Relaxed structures from a DFT study of these cases:
- Sb in place of one Zr atom 1.1 Å below the Si-terminated ZrSi2(021) surface; axes c < a < b
- Sb in place of one Zr atom 4.3 Å below the Si-terminated ZrSi2(021) surface; axes c < a < b
- Sb in place of one Zr atom 4.6 Å below the Si-terminated ZrSi2(021) surface; axes c < a < b

They can include metastable forms, forms that only their symmetry keeps from distorting, and reference structures, such as a clean host or a free molecule. Many lattices were held, and may come from another functional. Learned potentials proposed many of the starting structures, and made any amorphous part.

A slab (1 Sb, 32 Si and 15 Zr atoms), relaxed in rev-vdW-DF2 with the first 16 atoms held:
48
Lattice="8.4584 0 0 -1.6152 7.2137 0 0 0 25.7" pbc="T T F"
Si 7.926 1.775 5.5
Si 7.119 5.381 5.5
Si 4.59 1.028 5.852
Si 3.782 4.634 5.852
Zr 1.922 0.43 6.544
Zr 1.115 4.037 6.544
Zr 6.049 3.248 6.8
Zr 5.241 6.855 6.8
Si 3.381 2.651 7.493
Si 2.574 6.258 7.493
Si 0.045 1.904 7.844
Si -0.763 5.511 7.844
Si 6.331 1.417 8.789
Si 5.524 5.024 8.789
Si 2.995 0.67 9.141
Si 2.187 4.277 9.141
Zr 0.324 0.07 9.834
Zr -0.491 3.682 9.836
Zr 3.648 6.5 10.147
Zr 4.456 2.892 10.15
Si 1.787 2.295 10.778
Si 0.985 5.904 10.805
Si 6.908 1.547 11.144
Si 6.089 5.155 11.142
Si 4.764 1.054 12.136
Si 3.938 4.686 12.131
Si 1.399 0.305 12.424
Si 0.582 3.926 12.426
Zr 6.362 3.319 13.143
Zr 5.573 6.935 13.126
Zr 2.869 2.538 13.37
Zr 2.056 6.145 13.467
Si -0.591 5.551 14.041
Si 0.229 1.957 14.142
Si 5.275 1.162 14.501
Si 4.461 4.812 14.496
Si 2.986 0.833 15.424
Si 2.226 4.125 15.416
Si 7.422 3.652 15.714
Si 6.645 7.065 15.694
Zr 4.76 2.981 16.417
Zr 3.961 6.555 16.508
Zr 0.52 5.808 16.644
Si 7.541 1.668 17.054
Si 6.367 5.23 17.305
Si 3.45 0.849 17.722
Si 2.628 4.277 17.706
Sb 1.257 2.135 18.641

A slab (1 Sb, 32 Si and 15 Zr atoms), relaxed in rev-vdW-DF2 with the first 16 atoms held:
48
Lattice="8.4584 0 0 -1.6152 7.2137 0 0 0 25.7" pbc="T T F"
Si 7.926 1.775 5.5
Si 7.119 5.381 5.5
Si 4.59 1.028 5.852
Si 3.782 4.634 5.852
Zr 1.922 0.43 6.544
Zr 1.115 4.037 6.544
Zr 6.049 3.248 6.8
Zr 5.241 6.855 6.8
Si 3.381 2.651 7.493
Si 2.574 6.258 7.493
Si 0.045 1.904 7.844
Si -0.763 5.511 7.844
Si 6.331 1.417 8.789
Si 5.524 5.024 8.789
Si 2.995 0.67 9.141
Si 2.187 4.277 9.141
Zr 0.33 0.076 9.841
Zr -0.492 3.674 9.85
Zr 4.465 2.896 10.149
Zr 3.66 6.501 10.178
Si 1.797 2.298 10.698
Si 1.011 5.907 10.794
Si 6.87 1.523 11.146
Si 6.06 5.162 11.14
Si 4.742 1.12 12.209
Si 3.969 4.622 12.224
Si 1.339 0.161 12.426
Si 0.458 4.04 12.43
Zr 6.375 3.337 13.141
Zr 5.568 6.918 13.168
Sb 2.413 2.461 13.524
Zr 2.074 6.148 13.457
Si -0.614 5.552 14.152
Si -0.063 1.878 14.277
Si 5.424 1.227 14.576
Si 4.669 4.831 14.609
Si 3.319 0.719 15.533
Si 2.525 4.39 15.539
Si 7.432 3.596 15.897
Si 6.649 7.143 15.919
Zr 4.763 2.968 16.614
Zr 3.971 6.582 16.582
Zr 1.323 2.198 16.669
Zr 0.507 5.791 16.695
Si 7.172 1.612 17.384
Si 6.354 5.202 17.435
Si 3.447 0.756 17.864
Si 2.632 4.403 17.87

A slab (1 Sb, 32 Si and 15 Zr atoms), relaxed in rev-vdW-DF2 with the first 16 atoms held:
48
Lattice="8.4584 0 0 -1.6152 7.2137 0 0 0 25.7" pbc="T T F"
Si 7.926 1.775 5.5
Si 7.119 5.381 5.5
Si 4.59 1.028 5.852
Si 3.782 4.634 5.852
Zr 1.922 0.43 6.544
Zr 1.115 4.037 6.544
Zr 6.049 3.248 6.8
Zr 5.241 6.855 6.8
Si 3.381 2.651 7.493
Si 2.574 6.258 7.493
Si 0.045 1.904 7.844
Si -0.763 5.511 7.844
Si 6.331 1.417 8.789
Si 5.524 5.024 8.789
Si 2.995 0.67 9.141
Si 2.187 4.277 9.141
Zr 0.293 0.065 9.849
Zr -0.48 3.679 9.835
Zr 4.457 2.89 10.118
Zr 3.64 6.502 10.138
Si 1.802 2.285 10.776
Si 0.978 5.916 10.771
Si 6.859 1.603 11.168
Si 6.065 5.086 11.157
Si 4.758 1.088 12.136
Si 3.933 4.657 12.12
Si 1.384 0.311 12.433
Si 0.696 3.948 12.382
Zr 5.555 6.923 13.145
Zr 2.847 2.532 13.437
Zr 2.053 6.157 13.403
Sb 6.721 3.462 13.644
Si 0.333 1.793 14.173
Si -0.535 5.784 14.223
Si 5.291 1.184 14.488
Si 4.419 4.807 14.481
Si 3.166 0.704 15.448
Si 2.295 4.333 15.436
Si 6.574 7.168 15.906
Si 7.388 3.569 16.364
Zr 4.67 2.96 16.466
Zr 3.865 6.556 16.503
Zr 1.283 2.172 16.748
Zr 0.454 5.819 16.79
Si 7.088 1.486 17.498
Si 6.219 5.312 17.502
Si 3.443 0.791 17.786
Si 2.633 4.379 17.768

A slab (1 Sb, 32 Si and 15 Zr atoms), relaxed in rev-vdW-DF2 with the first 16 atoms held:
48
Lattice="8.4584 0 0 -1.6152 7.2137 0 0 0 25.7" pbc="T T F"
Si 7.926 1.775 5.5
Si 7.119 5.381 5.5
Si 4.59 1.028 5.852
Si 3.782 4.634 5.852
Zr 1.922 0.43 6.544
Zr 1.115 4.037 6.544
Zr 6.049 3.248 6.8
Zr 5.241 6.855 6.8
Si 3.381 2.651 7.493
Si 2.574 6.258 7.493
Si 0.045 1.904 7.844
Si -0.763 5.511 7.844
Si 6.331 1.417 8.789
Si 5.524 5.024 8.789
Si 2.995 0.67 9.141
Si 2.187 4.277 9.141
Zr 0.279 0.065 9.83
Zr -0.488 3.678 9.81
Zr 4.465 2.89 10.122
Zr 3.641 6.5 10.14
Si 0.983 5.887 10.746
Si 1.79 2.311 10.757
Si 6.888 1.659 11.214
Si 6.128 5.045 11.209
Si 4.761 1.11 12.132
Si 3.977 4.635 12.133
Si 1.415 0.313 12.33
Si 0.477 3.905 12.408
Zr 5.501 6.916 13.076
Zr 2.817 2.53 13.407
Zr 2.022 6.128 13.369
Si 0.23 1.807 13.939
Si -0.642 5.684 13.954
Si 5.264 1.247 14.45
Si 4.485 4.731 14.459
Sb 7.183 3.498 15.309
Si 3.104 0.684 15.385
Si 2.29 4.304 15.409
Si 6.578 7.158 15.664
Zr 3.757 6.535 16.425
Zr 4.593 2.914 16.538
Zr 1.158 2.17 16.638
Zr 0.336 5.735 16.637
Si 6.994 1.254 17.438
Si 6.049 5.482 17.44
Si 3.281 0.719 17.733
Si 2.567 4.373 17.756
Si 7.36 3.557 18.039
